Relaxed point defects in Y2Ta3Ge4 (P21/c)

Each is one defect in a periodic cell, named by the atoms that it adds and removes. Nearby atoms may have rearranged, and its site needn't be the most stable one. Unless it was free, the lattice is the bulk crystal's, which may come from another functional.

One Y vacancy (Ge24Ta18Y11), relaxed in r2SCAN:
53
Lattice="-2.3262 -7.1213 6.6039 7.1284 -7.1213 -0.0179 4.8022 7.1213 6.586" pbc="T T T"
Ta 0.007 -0.009 0.014
Ta 4.835 -5.867 1.597
Ta 1.155 -2.321 1.635
Ge 6.252 -8.041 2.41
Ge 3.344 -3.819 2.365
Ta 5.958 -10.682 3.289
Ta 5.96 -3.561 3.275
Y 3.61 -8.322 3.671
Y 3.507 -1.12 3.66
Ge 5.803 -6.176 4.122
Ge 8.574 -3.379 4.138
Ge 1.46 -3.275 4.223
Ge 5.713 0.939 4.166
Ta 3.673 -4.827 4.904
Ta 7.118 -1.25 4.944
Ta 3.646 2.312 4.919
Ta 7.084 -8.382 4.989
Ge 9.313 0.263 5.632
Ge 5.029 -9.771 5.716
Ge 2.16 -6.862 5.659
Ge 5.031 -2.611 5.669
Ge 2.158 0.273 5.706
Ge 5.038 4.49 5.686
Y 0.052 -4.77 6.221
Y 7.192 -4.774 6.164
Y 7.176 2.354 6.189
Ta 4.807 -7.12 6.572
Ta 4.804 -0.003 6.585
Y 2.418 -9.466 6.982
Y 2.423 -2.367 6.996
Y 9.553 -2.35 6.958
Ge 7.437 -7.385 7.535
Ge 4.571 -4.49 7.456
Ge 7.434 -0.266 7.513
Ge 4.552 2.624 7.471
Ge 4.661 -11.701 7.591
Ge 0.23 -7.299 7.621
Ta 5.941 -9.42 8.239
Ta 2.517 -5.87 8.19
Ta 5.947 -2.309 8.242
Ta 2.495 1.246 8.238
Ge 8.137 -3.827 8.948
Ge 3.876 -8.058 9.006
Ge 0.977 -3.892 8.97
Ge 3.885 -0.936 9.009
Y 6.011 -5.903 9.494
Y 6.011 1.22 9.497
Ta 3.649 -3.556 9.885
Y 8.381 -8.352 10.25
Ge 6.273 -3.284 10.817
Ge 3.391 0.935 10.791
Ta 8.456 -4.799 11.517
Ta 4.783 -1.245 11.565

One Ta vacancy (Ge24Ta17Y12), relaxed in r2SCAN:
53
Lattice="-2.3262 -7.1213 6.6039 7.1284 -7.1213 -0.0179 4.8022 7.1213 6.586" pbc="T T T"
Ta 4.827 -5.858 1.586
Ta 1.143 -2.322 1.675
Ge 6.214 -8.051 2.382
Ge 3.341 -3.826 2.351
Y 1.214 1.196 2.914
Ta 5.94 -3.578 3.309
Y 3.592 -8.337 3.671
Y 3.621 -1.207 3.669
Ge 5.698 -6.176 4.139
Ge 5.725 0.893 4.138
Ge 1.461 -3.279 4.248
Ge 8.606 -3.286 4.224
Ta 7.102 -8.332 4.921
Ta 3.652 -4.793 4.913
Ta 3.673 2.318 4.908
Ta 7.125 -1.273 4.96
Ge 9.309 0.274 5.616
Ge 5.072 -9.718 5.703
Ge 2.183 -6.841 5.664
Ge 5.053 -2.625 5.707
Ge 2.176 0.283 5.663
Ge 5.058 4.497 5.698
Y 0.047 -4.779 6.227
Y 7.184 -4.773 6.175
Y 7.169 2.339 6.184
Ta 4.82 -7.101 6.553
Ta 4.806 -0.002 6.59
Y 2.453 -9.454 6.998
Y 9.573 -2.352 6.964
Y 2.457 -2.344 6.98
Ge 7.401 -7.471 7.443
Ge 4.592 -11.582 7.517
Ge 0.314 -7.407 7.545
Ge 4.555 -4.502 7.466
Ge 7.445 -0.27 7.516
Ge 4.548 2.614 7.468
Ta 2.496 -5.883 8.235
Ta 2.485 1.221 8.236
Ta 5.96 -2.319 8.252
Ge 8.146 -3.846 8.938
Ge 4.096 -8.146 8.959
Ge 1.066 -3.818 8.984
Ge 3.909 -0.942 9.013
Y 6.028 -5.9 9.467
Y 6.014 1.22 9.496
Ta 3.675 -3.57 9.905
Ta 3.637 3.553 9.882
Y 8.4 -8.355 10.255
Ge 6.282 -3.294 10.826
Ge 3.388 0.934 10.786
Ta 8.478 -4.776 11.544
Ta 4.796 -1.243 11.566
Ta 2.483 -0.005 13.185

One Ge vacancy (Ge23Ta18Y12), relaxed in r2SCAN:
53
Lattice="-2.3262 -7.1213 6.6039 7.1284 -7.1213 -0.0179 4.8022 7.1213 6.586" pbc="T T T"
Ta 7.129 -7.118 -0.013
Ta 4.8 -5.886 1.598
Ta 1.15 -2.317 1.677
Ge 3.325 -3.834 2.346
Ge 6.229 -8.032 2.411
Y 1.221 1.291 2.937
Ta 5.963 -10.675 3.293
Ta 5.912 -3.548 3.277
Y 3.606 -8.341 3.689
Y 3.583 -1.211 3.664
Ge 5.751 0.903 4.15
Ge 5.72 -6.151 4.165
Ge 1.454 -3.281 4.243
Ta 3.636 -4.798 4.916
Ta 7.104 -1.277 4.918
Ta 3.751 2.292 4.901
Ta 7.101 -8.355 4.957
Ge 9.303 0.229 5.621
Ge 2.172 0.324 5.626
Ge 5.057 -9.749 5.736
Ge 2.17 -6.853 5.653
Ge 5.041 -2.629 5.685
Ge 5.035 4.499 5.703
Y 0.043 -4.779 6.214
Y 7.186 -4.722 6.155
Y 7.175 2.333 6.181
Ta 4.801 -7.117 6.582
Ta 4.819 -0.007 6.56
Y 2.413 -9.473 6.97
Y 2.423 -2.343 6.977
Y 9.572 -2.343 7.011
Ge 4.538 -11.616 7.493
Ge 7.419 -7.393 7.501
Ge 4.564 -4.491 7.468
Ge 7.425 -0.277 7.511
Ge 4.569 2.621 7.479
Ge 0.287 -7.376 7.56
Ta 2.501 -5.873 8.195
Ta 2.501 1.241 8.214
Ta 5.949 -9.467 8.323
Ta 5.963 -2.325 8.251
Ge 8.144 -3.845 8.942
Ge 3.875 -8.064 8.974
Ge 0.995 -3.837 9.015
Ge 3.892 -0.941 8.995
Y 6.024 -5.922 9.487
Y 6.011 1.211 9.5
Ta 3.666 -3.558 9.891
Y 8.389 -8.36 10.256
Ge 6.266 -3.295 10.816
Ge 3.385 0.932 10.771
Ta 8.45 -4.811 11.512
Ta 4.779 -1.245 11.568
